Relaxed structures: Pnnm RuP2(101) on Pnnm FeAs2(101)

1 cell of RuP2(101) on 1 of FeAs2(101), with [10-1] along [010]; the film is strained by +1.5% and +1.4% in the plane and −0.1% along its normal. The learned potential PET-MAD placed the film on the substrate, for up to three pairs of terminations. DFT then relaxed up to 6 Å on each side of the interface, with the rest of the substrate held and the rest of the film rigid, and the same atoms of each slab alone.

The interface (36 As, 18 Fe, 36 P and 18 Ru atoms), relaxed in r2SCAN+rVV10:
108
Lattice="5.9521 0 0 0 5.9724 0 0 0 57.6" pbc="T T F"
As 0.867 1.219 7.167
As 2.109 4.206 7.161
Fe 2.918 2.101 7.592
Fe 0.061 5.087 7.589
As 5.118 2.955 7.738
As 3.812 5.944 7.738
As 2.159 2.828 9.605
As 0.819 5.809 9.605
Fe 2.988 0.652 10.038
Fe 5.941 3.637 10.04
As 5.124 1.507 10.443
As 3.806 4.496 10.443
As 2.158 1.445 12.08
As 0.818 4.431 12.08
Fe 0 2.266 12.529
Fe 2.976 5.252 12.529
As 5.134 0.1 12.977
As 3.794 3.087 12.977
As 2.158 0.072 14.593
As 0.818 3.058 14.593
Fe 0 0.893 15.042
Fe 2.976 3.879 15.042
As 3.794 1.714 15.49
As 5.134 4.7 15.49
As 0.818 1.685 17.106
As 2.158 4.671 17.106
Fe 2.976 2.506 17.555
Fe 0 5.492 17.555
As 3.794 0.341 18.003
As 5.134 3.327 18.003
As 0.818 0.312 19.619
As 2.158 3.298 19.619
Fe 2.976 1.133 20.067
Fe 0 4.119 20.067
As 5.134 1.954 20.516
As 3.794 4.94 20.516
As 2.158 1.925 22.132
As 0.818 4.911 22.132
Fe 0 2.746 22.581
Fe 2.976 5.732 22.581
As 5.134 0.581 23.029
As 3.794 3.567 23.029
As 2.163 0.507 24.672
As 0.838 3.513 24.656
Fe 0.019 1.355 25.087
Fe 2.979 4.34 25.095
As 3.801 2.206 25.481
As 5.149 5.168 25.509
As 0.808 2.099 27.182
As 2.071 5.02 27.487
Fe 5.9 0.006 27.594
As 3.772 0.771 27.722
Fe 2.989 2.909 27.657
As 5.132 3.776 27.985
P 2.128 2.308 29.691
P 5.115 0.754 29.751
Ru 1.372 0.056 30.15
Ru 4.329 3.026 30.162
P 0.647 3.811 30.504
P 3.588 5.229 30.517
P 0.652 0.789 32.211
P 3.606 2.263 32.246
Ru 2.882 0.032 32.634
Ru 5.86 3.027 32.613
P 2.139 3.775 33.039
P 5.12 5.254 33.028
P 2.079 0.776 34.726
P 5.05 2.275 34.722
Ru 4.319 0.034 35.131
Ru 1.339 3.019 35.128
P 3.579 3.76 35.535
P 0.606 5.265 35.535
P 3.523 0.776 37.238
P 0.542 2.275 37.233
Ru 5.763 0.034 37.643
Ru 2.782 3.019 37.64
P 5.023 3.76 38.047
P 2.05 5.265 38.047
P 4.967 0.776 39.749
P 1.986 2.275 39.745
Ru 1.255 0.034 40.154
Ru 4.226 3.019 40.152
P 0.515 3.76 40.559
P 3.494 5.265 40.559
P 0.459 0.776 42.261
P 3.43 2.275 42.257
Ru 2.699 0.034 42.666
Ru 5.67 3.019 42.663
P 1.959 3.76 43.071
P 4.938 5.265 43.07
P 1.903 0.776 44.773
P 4.874 2.275 44.769
Ru 4.143 0.034 45.178
Ru 1.162 3.019 45.175
P 3.402 3.76 45.582
P 0.43 5.265 45.582
P 3.372 0.795 47.28
P 0.391 2.257 47.278
Ru 2.618 3.007 47.65
Ru 5.597 0.046 47.651
P 4.865 3.764 48.071
P 1.892 5.261 48.07
P 4.866 0.793 49.954
P 1.889 2.26 49.953
Ru 4.119 3.091 50.067
Ru 1.145 5.934 50.068
P 0.354 3.807 50.441
P 3.328 5.219 50.445

The strained slab of Pnnm RuP2(101) alone (36 P and 18 Ru atoms), relaxed in r2SCAN+rVV10:
54
Lattice="5.9521 0 0 0 5.9724 0 0 0 33.6" pbc="T T F"
P 5.109 0.809 6.516
P 2.132 2.216 6.516
Ru 1.341 0.098 6.848
Ru 4.316 2.927 6.848
P 0.6 3.776 7.064
P 3.577 5.222 7.065
P 0.642 0.779 8.892
P 3.617 2.246 8.892
Ru 2.897 0.004 9.275
Ru 5.873 3.022 9.274
P 2.145 3.766 9.682
P 5.122 5.231 9.682
P 2.098 0.763 11.374
P 5.068 2.262 11.37
Ru 4.338 0.02 11.779
Ru 1.357 3.005 11.777
P 3.597 3.746 12.184
P 0.624 5.251 12.184
P 3.542 0.763 13.886
P 0.56 2.262 13.882
Ru 5.782 0.02 14.291
Ru 2.801 3.005 14.289
P 5.041 3.746 14.696
P 2.068 5.251 14.695
P 4.986 0.763 16.398
P 2.004 2.262 16.394
Ru 1.274 0.02 16.803
Ru 4.245 3.005 16.8
P 0.533 3.746 17.208
P 3.512 5.251 17.207
P 0.478 0.763 18.91
P 3.448 2.262 18.905
Ru 2.717 0.02 19.315
Ru 5.689 3.005 19.312
P 1.977 3.746 19.719
P 4.956 5.251 19.719
P 1.921 0.763 21.421
P 4.892 2.262 21.417
Ru 4.161 0.02 21.826
Ru 1.18 3.005 21.824
P 3.421 3.746 22.231
P 0.448 5.251 22.231
P 3.39 0.781 23.928
P 0.41 2.244 23.926
Ru 5.615 0.033 24.299
Ru 2.637 2.994 24.298
P 4.884 3.751 24.719
P 1.91 5.248 24.719
P 4.885 0.78 26.603
P 1.907 2.247 26.602
Ru 4.138 3.077 26.716
Ru 1.164 5.921 26.717
P 0.372 3.794 27.089
P 3.346 5.206 27.093
